Relaxed structures from a DFT study of P on Si's site at the C core of the basal 30° Shockley partial in SiC (P63mc)

They can include metastable forms and reference structures, such as a clean host or a free molecule. Learned potentials proposed many of the starting structures, and made any amorphous part.

The defect in the dipole's cell (C448PSi447, net moment 1 μB), relaxed in r2SCAN:
896
Lattice="19.1785 -20.1684 -0.681 18.2296 20.1684 0.7312 0 0 12.3107" pbc="T T T"
Si 20.816 -2.199 0.13
C 15.382 -0.331 0.071
Si 11.82 0.274 0.06
C 17.267 -17.957 0.193
Si 20.834 -17.332 0.197
C 20.896 -5.353 0.24
Si 19.104 -4.728 0.226
C 19.05 -2.833 0.154
C 24.431 -2.8 0.183
Si 15.477 -2.218 0.181
Si 26.208 -2.137 0.196
C 15.55 -15.434 0.285
C 20.886 -15.441 0.25
Si 19.112 -14.809 0.26
C 19.14 -12.913 0.29
C 24.498 -12.923 0.316
Si 15.584 -12.288 0.324
Si 20.924 -12.289 0.291
C 15.591 -10.402 0.322
C 20.931 -10.397 0.302
Si 17.368 -9.771 0.301
Si 22.713 -9.762 0.323
C 17.36 -7.878 0.282
C 22.705 -7.86 0.317
Si 15.58 -7.259 0.297
Si 20.918 -7.243 0.282
C 15.557 -5.373 0.267
Si 13.775 -4.752 0.307
Si 24.473 -4.696 0.277
C 13.715 -2.86 0.257
C 13.805 -12.903 0.363
C 10.257 -10.389 0.426
C 26.287 -10.403 0.385
Si 12.036 -9.773 0.374
C 12.033 -7.889 0.354
Si 10.256 -7.277 0.413
Si 26.284 -7.212 0.392
C 10.254 -5.396 0.418
C 26.28 -5.299 0.358
Si 10.226 -2.307 0.425
C 10.231 -0.497 0.393
Si 28.07 -9.769 0.451
C 28.066 -7.856 0.477
Si 8.477 -4.782 0.506
Si 29.894 -4.699 0.544
C 31.673 -5.351 0.597
C 8.477 -2.912 0.562
C 29.939 -2.801 0.604
C 3.228 -2.842 0.666
Si 5.01 -2.216 0.653
Si 31.753 -2.192 0.69
C 5.087 -0.324 0.749
Si 8.636 0.273 0.742
C 31.878 -0.297 0.837
Si 3.331 0.313 0.776
Si 35.419 0.321 0.839
Si 30.141 0.344 0.91
C 3.425 2.203 0.876
Si 7.039 2.801 0.949
C 8.824 2.141 1.013
C 30.201 2.243 1.025
Si 33.738 2.845 0.962
C 7.082 4.694 1.001
Si 5.299 5.343 0.968
Si 7.11 7.861 1.042
Si 28.479 2.972 1.142
Si 10.695 5.293 1.124
Si 32.016 5.375 1.069
C 10.688 7.21 1.125
C 28.489 4.828 1.163
Si 26.709 5.422 1.24
C 26.708 7.299 1.231
Si 12.471 7.851 1.205
Si 28.487 7.905 1.172
C 12.464 9.752 1.216
Si 24.927 10.403 1.227
C 24.931 12.286 1.221
Si 12.472 12.922 1.248
C 24.998 2.253 1.314
Si 12.519 2.78 1.349
C 12.495 4.68 1.256
C 23.182 4.754 1.321
Si 16.076 5.349 1.324
Si 21.404 5.374 1.341
C 16.052 7.245 1.282
C 21.384 7.266 1.308
Si 17.827 7.876 1.303
Si 23.154 7.899 1.284
C 17.818 9.766 1.292
C 23.15 9.779 1.266
Si 14.248 10.389 1.261
Si 19.596 10.4 1.292
C 14.253 12.29 1.282
C 19.604 12.294 1.3
Si 17.827 12.915 1.309
Si 23.16 12.913 1.269
C 17.853 14.805 1.341
C 23.179 14.797 1.3
Si 16.081 15.438 1.34
Si 21.413 15.434 1.338
Si 25.073 0.353 1.435
C 14.341 2.188 1.419
C 19.706 2.216 1.425
Si 17.917 2.836 1.423
Si 23.223 2.866 1.37
C 17.865 4.726 1.355
C 16.132 17.334 1.401
Si 17.922 17.965 1.419
C 23.342 -0.297 1.524
Si 19.805 0.321 1.529
C 18 19.86 1.498
C 18.055 -0.322 1.566
Si 14.464 0.296 1.598
C 19.929 -17.958 1.722
Si 18.165 -17.328 1.74
C 16.385 -2.846 1.721
C 21.729 -2.822 1.692
Si 18.145 -2.209 1.678
Si 23.5 -2.181 1.687
C 12.7 -0.356 1.694
C 18.213 -15.439 1.794
Si 16.445 -14.805 1.824
Si 21.788 -14.812 1.799
C 21.816 -12.914 1.829
Si 18.251 -12.289 1.834
C 18.259 -10.401 1.838
Si 20.038 -9.767 1.837
C 14.697 -7.885 1.845
C 20.029 -7.871 1.823
Si 18.247 -7.252 1.814
C 18.223 -5.364 1.776
C 23.581 -5.334 1.818
Si 16.439 -4.739 1.788
Si 21.781 -4.717 1.773
C 27.206 -2.721 1.815
Si 12.833 -2.235 1.809
C 16.47 -12.912 1.854
Si 12.923 -12.275 1.913
Si 23.604 -12.292 1.852
C 12.927 -10.397 1.904
C 23.608 -10.395 1.869
Si 14.704 -9.773 1.865
Si 25.393 -9.76 1.914
C 25.387 -7.847 1.92
Si 12.919 -7.272 1.882
Si 23.597 -7.23 1.86
C 12.903 -5.391 1.865
Si 27.19 -4.654 1.903
Si 9.365 -9.772 1.973
C 9.364 -7.893 1.958
Si 7.589 -7.275 2.024
Si 28.965 -7.224 2.034
C 7.597 -5.402 2.05
Si 11.127 -4.779 1.956
C 11.092 -2.886 1.976
C 28.975 -5.318 2.051
Si 5.836 -4.748 2.11
Si 7.645 -2.249 2.142
Si 29.051 -2.159 2.144
Si 32.581 -4.723 2.16
C 5.867 -2.857 2.174
C 32.632 -2.825 2.228
Si 2.351 -2.206 2.218
Si 34.431 -2.201 2.268
C 7.746 -0.358 2.265
C 2.421 -0.312 2.295
Si 0.666 0.32 2.317
Si 5.988 0.296 2.308
Si 27.634 0.55 2.347
C 34.518 -0.306 2.367
Si 32.76 0.329 2.403
Si 4.335 2.826 2.436
C 29.273 -0.293 2.455
C 6.11 2.184 2.455
C 32.843 2.22 2.496
C 4.388 4.718 2.491
Si 9.773 2.733 2.628
Si 31.091 2.861 2.566
C 9.789 4.65 2.632
C 31.124 4.751 2.614
Si 7.998 5.312 2.564
C 8.006 7.224 2.587
C 27.619 2.369 2.705
Si 29.369 5.419 2.694
C 29.376 7.297 2.703
Si 9.792 7.849 2.654
C 9.787 9.755 2.68
Si 11.569 10.392 2.745
Si 25.851 2.919 2.824
C 25.827 4.792 2.797
Si 13.394 5.327 2.796
Si 24.054 5.398 2.844
C 13.375 7.23 2.759
C 18.721 7.256 2.848
C 24.043 7.284 2.82
Si 15.153 7.865 2.809
Si 20.493 7.885 2.845
Si 25.817 7.906 2.776
C 15.144 9.759 2.806
C 20.486 9.772 2.829
C 25.816 9.781 2.758
Si 16.925 10.394 2.829
Si 22.262 10.405 2.809
C 11.569 12.3 2.772
C 16.932 12.291 2.843
C 22.269 12.294 2.811
Si 15.152 12.915 2.831
Si 20.496 12.917 2.84
C 11.601 2.132 2.89
C 22.356 2.231 2.928
Si 15.239 2.823 2.945
Si 20.577 2.848 2.949
C 15.191 4.713 2.864
C 20.527 4.737 2.891
Si 18.745 5.361 2.887
C 15.178 14.808 2.863
C 20.519 14.804 2.871
Si 18.75 15.437 2.889
C 18.797 17.331 2.947
C 26.053 -0.247 2.989
Si 22.446 0.336 3.043
C 17.04 2.206 2.972
C 15.417 -0.335 3.127
C 20.7 -0.311 3.087
Si 17.157 0.311 3.085
C 19.047 -2.834 3.232
Si 20.813 -2.198 3.209
C 17.267 -17.956 3.27
Si 20.83 -17.33 3.275
C 20.884 -15.44 3.328
Si 19.11 -14.808 3.338
C 15.566 -5.379 3.343
C 20.895 -5.353 3.319
Si 19.104 -4.729 3.304
C 13.75 -2.873 3.33
C 24.447 -2.787 3.26
Si 15.496 -2.222 3.254
Si 26.235 -2.117 3.28
Si 11.788 0.247 3.273
C 15.551 -15.434 3.362
C 13.805 -12.903 3.441
C 19.139 -12.912 3.368
C 24.498 -12.922 3.393
Si 15.584 -12.289 3.4
Si 20.924 -12.288 3.369
C 15.593 -10.405 3.399
C 20.931 -10.397 3.38
Si 17.369 -9.773 3.378
Si 22.713 -9.762 3.402
C 12.034 -7.896 3.432
C 17.363 -7.88 3.359
C 22.705 -7.862 3.395
Si 15.585 -7.264 3.374
Si 20.918 -7.244 3.361
C 26.282 -5.299 3.434
Si 13.788 -4.763 3.381
Si 24.478 -4.689 3.354
C 10.256 -10.389 3.504
C 26.287 -10.402 3.463
Si 12.037 -9.777 3.451
Si 28.07 -9.768 3.529
Si 10.253 -7.292 3.488
Si 26.285 -7.211 3.469
C 10.248 -5.426 3.497
C 28.066 -7.855 3.554
Si 8.477 -4.791 3.588
Si 29.893 -4.7 3.626
Si 10.231 -2.324 3.605
C 31.672 -5.351 3.675
C 8.474 -2.918 3.655
C 3.216 -2.844 3.744
C 29.935 -2.803 3.694
Si 4.991 -2.217 3.73
Si 31.748 -2.187 3.775
C 5.057 -0.324 3.814
Si 3.313 0.315 3.846
C 31.859 -0.293 3.934
Si 8.579 0.263 3.871
Si 35.42 0.322 3.916
Si 30.101 0.352 4.006
C 3.419 2.205 3.954
Si 7.029 2.805 4.031
Si 33.737 2.846 4.039
Si 5.296 5.345 4.046
C 8.807 2.139 4.096
C 30.203 2.241 4.109
C 7.079 4.697 4.08
Si 32.017 5.375 4.146
Si 7.11 7.861 4.12
C 10.212 -0.511 4.156
Si 28.473 2.928 4.228
C 28.485 4.804 4.244
Si 10.699 5.297 4.199
C 10.69 7.212 4.202
Si 28.486 7.907 4.249
C 12.502 4.687 4.326
Si 26.711 5.416 4.318
C 26.708 7.296 4.309
Si 12.473 7.852 4.282
C 12.465 9.753 4.293
C 23.15 9.778 4.343
Si 14.248 10.389 4.339
Si 24.926 10.401 4.305
C 24.93 12.283 4.301
Si 12.472 12.922 4.326
Si 23.159 12.91 4.347
C 24.997 2.262 4.389
Si 12.536 2.792 4.417
Si 23.223 2.867 4.445
C 17.865 4.726 4.434
C 23.181 4.755 4.398
Si 16.076 5.349 4.402
Si 21.404 5.374 4.418
C 16.052 7.246 4.36
C 21.383 7.266 4.386
Si 17.827 7.876 4.381
Si 23.153 7.898 4.361
C 17.818 9.766 4.37
Si 19.597 10.4 4.37
C 14.253 12.291 4.36
C 19.604 12.293 4.378
Si 17.828 12.915 4.387
C 17.854 14.805 4.418
C 23.174 14.793 4.378
Si 16.081 15.438 4.417
Si 21.409 15.433 4.416
Si 25.112 0.37 4.496
C 14.359 2.19 4.488
C 19.706 2.216 4.504
Si 17.918 2.836 4.501
C 16.133 17.333 4.478
Si 17.922 17.964 4.497
C 18.052 -0.32 4.648
C 23.362 -0.288 4.585
Si 19.802 0.321 4.61
C 18 19.86 4.575
C 12.849 -0.371 4.73
Si 14.541 0.295 4.65
C 19.927 -17.958 4.801
Si 18.163 -17.328 4.818
Si 21.783 -4.716 4.85
C 16.387 -2.846 4.805
C 21.732 -2.819 4.767
Si 18.146 -2.209 4.76
Si 23.504 -2.173 4.759
C 18.212 -15.438 4.872
Si 16.444 -14.805 4.902
Si 21.786 -14.81 4.878
C 16.469 -12.912 4.932
C 21.815 -12.912 4.907
Si 18.25 -12.289 4.912
Si 23.605 -12.293 4.93
C 18.259 -10.401 4.917
C 23.609 -10.395 4.948
Si 14.708 -9.779 4.943
Si 20.038 -9.768 4.916
C 14.707 -7.896 4.922
C 20.03 -7.872 4.901
Si 18.247 -7.253 4.892
Si 23.597 -7.23 4.937
C 12.93 -5.424 4.941
C 18.224 -5.365 4.855
C 23.582 -5.334 4.892
Si 16.44 -4.74 4.866
C 27.197 -2.731 4.897
Si 12.876 -2.262 4.874
Si 12.924 -12.275 4.99
C 12.929 -10.398 4.983
Si 25.393 -9.759 4.992
C 9.363 -7.895 5.04
C 25.388 -7.847 4.997
Si 12.932 -7.291 4.958
Si 11.157 -4.843 5.019
Si 27.188 -4.658 4.982
C 11.169 -3.013 5.035
Si 9.364 -9.774 5.053
Si 7.588 -7.277 5.103
Si 28.965 -7.226 5.112
C 7.591 -5.404 5.13
C 28.973 -5.322 5.13
Si 5.829 -4.753 5.187
Si 32.583 -4.724 5.237
Si 7.601 -2.245 5.207
Si 29.022 -2.148 5.223
C 5.843 -2.867 5.251
C 32.637 -2.828 5.304
Si 2.349 -2.207 5.299
Si 34.433 -2.201 5.344
C 7.609 -0.356 5.324
C 2.42 -0.312 5.376
C 34.526 -0.306 5.442
Si 0.664 0.319 5.397
Si 5.92 0.304 5.383
C 29.161 -0.262 5.516
Si 32.773 0.331 5.472
C 6.094 2.189 5.533
Si 4.327 2.833 5.515
C 32.847 2.221 5.574
Si 31.095 2.864 5.64
C 4.385 4.722 5.569
Si 8.002 5.31 5.64
Si 9.797 2.735 5.692
C 9.796 4.651 5.705
C 31.125 4.752 5.691
C 8.008 7.222 5.664
Si 9.793 7.849 5.732
C 27.59 2.373 5.778
Si 29.37 5.421 5.763
C 13.374 7.229 5.837
C 29.376 7.297 5.777
C 9.787 9.755 5.758
C 25.815 9.779 5.836
Si 11.569 10.392 5.823
C 11.569 12.3 5.85
C 10.245 -0.515 5.913
C 11.641 2.152 5.948
Si 25.836 2.929 5.899
C 15.191 4.713 5.944
C 25.821 4.799 5.877
Si 13.394 5.326 5.876
Si 24.05 5.401 5.922
C 18.721 7.256 5.926
C 24.041 7.285 5.898
Si 15.153 7.865 5.887
Si 20.493 7.885 5.923
Si 25.816 7.904 5.854
C 15.144 9.759 5.884
C 20.486 9.772 5.907
Si 16.925 10.394 5.906
Si 22.262 10.404 5.887
C 16.932 12.291 5.92
C 22.269 12.293 5.89
Si 15.153 12.915 5.909
Si 20.496 12.916 5.918
C 15.179 14.807 5.941
C 25.947 -0.284 6.045
C 22.36 2.231 6.006
Si 15.239 2.824 6.023
Si 20.579 2.848 6.028
C 20.528 4.737 5.969
Si 18.745 5.361 5.965
C 20.518 14.803 5.951
Si 18.749 15.437 5.968
C 18.796 17.331 6.027
Si 22.457 0.336 6.113
Si 27.589 0.554 6.141
C 17.04 2.206 6.052
C 15.416 -0.332 6.222
C 20.708 -0.31 6.164
Si 11.88 0.263 6.181
Si 17.157 0.311 6.175
C 17.267 -17.956 6.349
C 19.052 -2.833 6.311
C 24.431 -2.8 6.339
Si 15.497 -2.22 6.34
Si 20.817 -2.198 6.286
Si 20.83 -17.33 6.353
C 15.55 -15.434 6.441
C 20.884 -15.44 6.406
Si 19.111 -14.808 6.416
C 19.139 -12.912 6.446
Si 20.924 -12.289 6.448
C 17.363 -7.88 6.438
Si 20.918 -7.244 6.438
C 15.567 -5.378 6.423
C 20.897 -5.353 6.396
Si 19.106 -4.728 6.382
Si 24.472 -4.696 6.433
C 13.745 -2.873 6.422
Si 26.207 -2.137 6.351
C 13.804 -12.904 6.519
C 24.501 -12.926 6.47
Si 15.584 -12.289 6.48
C 15.593 -10.405 6.479
C 20.931 -10.397 6.458
C 26.287 -10.404 6.54
Si 12.037 -9.777 6.53
Si 17.369 -9.773 6.457
Si 22.713 -9.762 6.479
C 12.034 -7.896 6.51
C 22.706 -7.861 6.473
Si 15.585 -7.263 6.451
Si 26.284 -7.212 6.547
C 26.28 -5.299 6.514
Si 13.788 -4.764 6.459
Si 10.248 -2.313 6.501
C 10.257 -10.391 6.583
Si 28.07 -9.769 6.607
C 28.066 -7.856 6.632
Si 10.253 -7.292 6.57
C 10.25 -5.421 6.575
Si 8.482 -4.782 6.653
Si 29.895 -4.699 6.699
C 8.489 -2.903 6.699
C 31.673 -5.351 6.752
C 3.219 -2.845 6.827
C 29.939 -2.801 6.759
Si 4.994 -2.217 6.812
Si 31.753 -2.192 6.846
Si 8.662 0.242 6.784
C 5.045 -0.325 6.907
Si 3.308 0.315 6.934
C 31.879 -0.297 6.993
Si 35.418 0.322 6.996
C 3.418 2.205 7.033
Si 30.141 0.344 7.066
Si 7.047 2.785 7.1
Si 33.737 2.846 7.118
Si 5.302 5.338 7.122
C 8.846 2.112 7.153
C 30.201 2.243 7.181
C 7.089 4.684 7.154
Si 32.016 5.374 7.225
Si 7.111 7.86 7.197
Si 28.479 2.972 7.297
C 28.489 4.828 7.318
Si 10.698 5.295 7.279
C 10.69 7.211 7.28
Si 28.487 7.904 7.328
C 12.5 4.686 7.408
Si 26.709 5.421 7.395
C 16.052 7.246 7.438
C 26.707 7.298 7.387
Si 12.472 7.852 7.361
Si 23.153 7.898 7.439
C 12.464 9.753 7.371
C 17.818 9.766 7.448
C 23.15 9.778 7.422
Si 14.248 10.389 7.417
Si 19.596 10.4 7.448
Si 24.926 10.401 7.384
C 14.253 12.291 7.437
C 24.929 12.283 7.381
Si 12.472 12.922 7.404
Si 23.158 12.91 7.427
C 24.998 2.253 7.47
Si 12.532 2.789 7.497
Si 23.223 2.866 7.526
C 17.865 4.726 7.512
C 23.182 4.754 7.477
Si 16.076 5.349 7.481
Si 21.403 5.373 7.497
C 21.384 7.266 7.464
Si 17.827 7.876 7.459
C 19.604 12.293 7.456
Si 17.827 12.915 7.465
C 17.853 14.805 7.497
C 23.175 14.793 7.459
Si 16.081 15.438 7.496
Si 21.409 15.432 7.495
Si 25.073 0.353 7.591
C 14.35 2.19 7.567
C 19.706 2.216 7.581
Si 17.917 2.837 7.579
C 16.131 17.334 7.558
Si 17.921 17.965 7.576
C 18.057 -0.32 7.728
C 23.342 -0.297 7.68
Si 14.483 0.297 7.727
Si 19.806 0.321 7.689
C 17.999 19.86 7.657
C 21.729 -2.822 7.848
Si 18.15 -2.208 7.838
Si 23.5 -2.181 7.843
C 12.731 -0.356 7.787
C 19.928 -17.958 7.879
Si 18.164 -17.328 7.896
C 18.213 -15.439 7.95
C 18.225 -5.364 7.933
Si 16.442 -4.738 7.945
Si 21.782 -4.717 7.929
C 16.392 -2.845 7.884
Si 12.849 -2.232 7.949
Si 16.445 -14.805 7.98
Si 21.79 -14.813 7.954
C 16.47 -12.912 8.01
C 21.817 -12.914 7.984
Si 18.251 -12.289 7.99
Si 23.606 -12.295 8.007
C 18.259 -10.401 7.995
C 23.609 -10.397 8.025
Si 14.704 -9.774 8.021
Si 20.038 -9.767 7.994
C 14.698 -7.884 8
C 20.03 -7.871 7.979
Si 12.92 -7.274 8.035
Si 18.248 -7.252 7.97
Si 23.597 -7.23 8.016
C 12.906 -5.391 8.017
C 23.581 -5.334 7.974
C 27.206 -2.721 7.971
Si 12.923 -12.275 8.069
C 12.928 -10.398 8.061
Si 9.364 -9.774 8.13
Si 25.393 -9.76 8.07
C 9.363 -7.897 8.118
C 25.387 -7.848 8.075
Si 11.129 -4.792 8.091
Si 27.19 -4.654 8.059
C 11.077 -2.883 8.122
Si 7.591 -7.274 8.179
Si 28.965 -7.224 8.189
C 7.601 -5.393 8.204
C 28.975 -5.318 8.206
Si 5.838 -4.749 8.264
Si 32.581 -4.723 8.316
C 5.881 -2.859 8.328
Si 7.652 -2.231 8.261
Si 29.051 -2.159 8.299
C 32.631 -2.825 8.384
Si 2.349 -2.206 8.378
Si 34.43 -2.201 8.424
C 7.738 -0.353 8.351
Si 5.989 0.295 8.433
C 2.419 -0.312 8.46
C 34.518 -0.306 8.523
Si 0.665 0.32 8.478
Si 27.634 0.55 8.502
C 29.273 -0.293 8.61
Si 32.76 0.329 8.559
C 6.115 2.18 8.605
Si 4.34 2.825 8.589
C 4.391 4.716 8.645
C 32.843 2.22 8.652
Si 31.091 2.861 8.722
Si 8.003 5.305 8.717
C 8.008 7.22 8.742
Si 9.792 2.72 8.771
C 9.793 4.643 8.782
C 31.124 4.751 8.77
Si 29.369 5.419 8.849
Si 9.792 7.847 8.809
C 9.787 9.754 8.835
C 27.619 2.369 8.86
C 13.374 7.23 8.915
C 29.376 7.296 8.859
Si 25.817 7.904 8.932
C 25.815 9.779 8.914
Si 11.569 10.391 8.901
C 11.569 12.3 8.927
C 11.621 2.141 9.03
Si 25.851 2.919 8.979
C 15.19 4.713 9.021
C 20.527 4.737 9.047
C 25.827 4.792 8.953
Si 13.393 5.327 8.954
Si 18.744 5.361 9.044
Si 24.053 5.398 8.999
C 18.721 7.256 9.004
C 24.043 7.283 8.976
Si 15.153 7.865 8.965
Si 20.493 7.885 9.001
C 15.144 9.759 8.962
C 20.486 9.772 8.985
Si 16.925 10.394 8.984
Si 22.262 10.404 8.965
C 16.932 12.291 8.998
C 22.268 12.293 8.968
Si 15.152 12.915 8.986
Si 20.495 12.916 8.996
C 15.178 14.808 9.019
C 20.518 14.803 9.029
Si 18.749 15.437 9.046
C 26.054 -0.247 9.145
C 17.036 2.206 9.128
C 22.356 2.231 9.084
Si 15.237 2.822 9.101
Si 20.576 2.848 9.106
C 18.796 17.331 9.105
C 20.699 -0.311 9.246
Si 17.144 0.312 9.245
Si 22.445 0.336 9.2
C 15.393 -0.331 9.286
Si 11.809 0.252 9.309
C 17.267 -17.956 9.426
Si 20.835 -17.333 9.43
C 19.049 -2.833 9.392
C 24.448 -2.787 9.415
Si 15.491 -2.217 9.41
Si 20.814 -2.198 9.366
Si 26.236 -2.117 9.435
C 15.551 -15.434 9.518
C 20.886 -15.442 9.483
Si 19.112 -14.809 9.493
C 19.14 -12.913 9.524
C 24.5 -12.926 9.548
Si 20.925 -12.289 9.525
C 20.931 -10.398 9.535
Si 17.368 -9.771 9.534
C 17.361 -7.878 9.515
Si 15.582 -7.259 9.529
Si 20.918 -7.244 9.517
C 15.561 -5.374 9.499
C 20.895 -5.353 9.475
Si 13.783 -4.752 9.535
Si 19.104 -4.728 9.461
Si 24.479 -4.689 9.51
C 13.738 -2.86 9.484
C 13.805 -12.903 9.597
Si 15.584 -12.288 9.557
C 15.591 -10.402 9.556
C 26.287 -10.404 9.618
Si 12.037 -9.774 9.607
Si 22.713 -9.763 9.557
C 12.034 -7.891 9.587
C 22.705 -7.862 9.55
Si 10.255 -7.289 9.642
Si 26.285 -7.212 9.624
C 10.254 -5.414 9.644
C 26.282 -5.299 9.589
C 10.231 -0.558 9.611
C 10.257 -10.388 9.661
Si 28.07 -9.769 9.684
C 28.066 -7.856 9.709
Si 8.492 -4.788 9.733
P 10.237 -2.267 9.653
C 31.672 -5.351 9.831
Si 29.893 -4.7 9.781
C 8.544 -2.886 9.78
C 29.935 -2.803 9.849
C 3.227 -2.842 9.899
Si 5.007 -2.214 9.882
Si 31.747 -2.187 9.931
C 5.09 -0.323 9.968
Si 8.652 0.237 9.951
Si 3.333 0.314 10.004
C 31.858 -0.293 10.089
Si 35.421 0.322 10.073
C 3.427 2.203 10.108
Si 30.101 0.352 10.161
C 8.838 2.115 10.238
Si 7.049 2.788 10.178
Si 33.738 2.846 10.195
C 7.088 4.686 10.233
Si 5.303 5.338 10.2
C 30.203 2.241 10.265
Si 32.017 5.375 10.302
Si 7.111 7.859 10.275
Si 28.473 2.928 10.384
C 28.485 4.804 10.4
Si 10.697 5.293 10.354
C 10.689 7.21 10.357
Si 12.471 7.85 10.438
Si 28.486 7.907 10.405
C 12.464 9.752 10.449
C 24.997 2.262 10.544
C 12.499 4.685 10.483
Si 26.711 5.416 10.473
C 16.051 7.245 10.516
C 21.384 7.266 10.541
C 26.709 7.296 10.464
Si 17.827 7.876 10.537
Si 23.153 7.898 10.516
C 17.818 9.765 10.525
C 23.15 9.779 10.499
Si 14.248 10.389 10.494
Si 19.596 10.399 10.526
Si 24.927 10.402 10.46
C 14.253 12.29 10.515
C 19.604 12.293 10.534
C 24.931 12.286 10.456
Si 12.472 12.922 10.481
Si 17.827 12.915 10.543
Si 23.159 12.912 10.503
C 23.177 14.795 10.533
C 14.35 2.191 10.646
Si 12.529 2.79 10.572
Si 23.223 2.867 10.601
C 17.863 4.725 10.59
C 23.181 4.755 10.553
Si 16.074 5.347 10.559
Si 21.404 5.374 10.574
C 17.853 14.805 10.575
Si 16.081 15.438 10.573
Si 21.412 15.434 10.571
C 16.133 17.333 10.635
C 23.363 -0.288 10.74
Si 25.112 0.37 10.652
C 19.703 2.216 10.66
Si 17.913 2.835 10.658
Si 17.922 17.964 10.654
C 18 19.859 10.734
C 18.04 -0.32 10.806
Si 14.495 0.299 10.812
Si 19.796 0.32 10.767
C 21.733 -2.819 10.923
Si 18.141 -2.208 10.916
Si 23.505 -2.173 10.915
C 12.772 -0.351 10.879
C 19.931 -17.959 10.955
Si 18.166 -17.329 10.973
C 18.214 -15.439 11.027
Si 21.79 -14.812 11.032
Si 18.245 -7.251 11.048
C 18.22 -5.363 11.011
C 23.582 -5.334 11.048
Si 16.435 -4.736 11.023
Si 21.784 -4.716 11.005
C 16.379 -2.842 10.961
Si 12.853 -2.228 11.017
Si 16.445 -14.805 11.057
C 16.469 -12.912 11.087
C 21.817 -12.914 11.062
Si 12.924 -12.274 11.146
Si 18.251 -12.289 11.067
Si 23.606 -12.294 11.085
C 12.928 -10.395 11.138
C 18.258 -10.401 11.072
C 23.609 -10.396 11.102
Si 14.704 -9.773 11.099
Si 20.038 -9.767 11.071
Si 25.393 -9.76 11.147
C 14.699 -7.885 11.077
C 20.028 -7.871 11.057
Si 12.923 -7.274 11.114
Si 23.597 -7.23 11.092
C 12.911 -5.395 11.094
Si 27.188 -4.658 11.137
C 11.096 -2.919 11.115
C 27.197 -2.731 11.052
Si 9.366 -9.769 11.208
C 9.367 -7.887 11.195
C 25.388 -7.847 11.153
Si 11.137 -4.802 11.162
Si 7.591 -7.272 11.254
Si 28.965 -7.226 11.267
C 7.601 -5.392 11.276
C 28.973 -5.322 11.285
Si 5.837 -4.748 11.339
Si 32.582 -4.724 11.392
C 5.876 -2.86 11.394
Si 7.643 -2.229 11.375
Si 29.022 -2.148 11.378
C 32.636 -2.828 11.459
Si 2.356 -2.206 11.452
Si 34.433 -2.201 11.5
C 7.709 -0.35 11.474
C 2.435 -0.312 11.532
Si 5.978 0.3 11.531
C 34.525 -0.306 11.598
Si 0.673 0.319 11.553
Si 32.772 0.331 11.627
C 29.16 -0.262 11.671
C 6.112 2.186 11.685
C 32.847 2.221 11.729
Si 4.339 2.828 11.668
C 4.389 4.718 11.723
Si 31.095 2.864 11.796
C 31.125 4.752 11.846
Si 8.001 5.308 11.795
C 8.007 7.221 11.819
C 27.59 2.373 11.933
Si 9.789 2.728 11.85
C 9.791 4.647 11.861
Si 29.371 5.421 11.918
C 29.377 7.298 11.933
Si 9.792 7.847 11.887
C 9.786 9.754 11.913
C 25.821 4.799 12.032
Si 13.39 5.322 12.033
C 13.373 7.227 11.994
Si 15.152 7.864 12.043
Si 25.817 7.906 12.009
C 15.143 9.758 12.039
C 25.817 9.782 11.991
Si 11.569 10.391 11.978
Si 22.262 10.405 12.043
C 11.569 12.299 12.005
C 22.269 12.294 12.045
C 11.624 2.155 12.105
Si 25.836 2.929 12.054
C 15.188 4.712 12.1
C 20.528 4.737 12.124
Si 18.745 5.361 12.12
Si 24.05 5.402 12.077
C 18.721 7.256 12.082
C 24.042 7.286 12.053
Si 20.494 7.885 12.078
C 20.487 9.772 12.063
Si 16.925 10.394 12.062
C 16.932 12.291 12.076
Si 15.152 12.914 12.064
Si 20.496 12.917 12.073
C 15.179 14.807 12.096
C 20.52 14.804 12.105
Si 18.751 15.437 12.123
C 25.947 -0.284 12.201
C 17.032 2.205 12.209
C 22.359 2.231 12.161
Si 15.232 2.821 12.182
Si 20.578 2.848 12.183
C 18.8 17.332 12.181
C 20.707 -0.311 12.317
Si 17.137 0.311 12.332
Si 22.457 0.336 12.267
Si 27.589 0.554 12.296
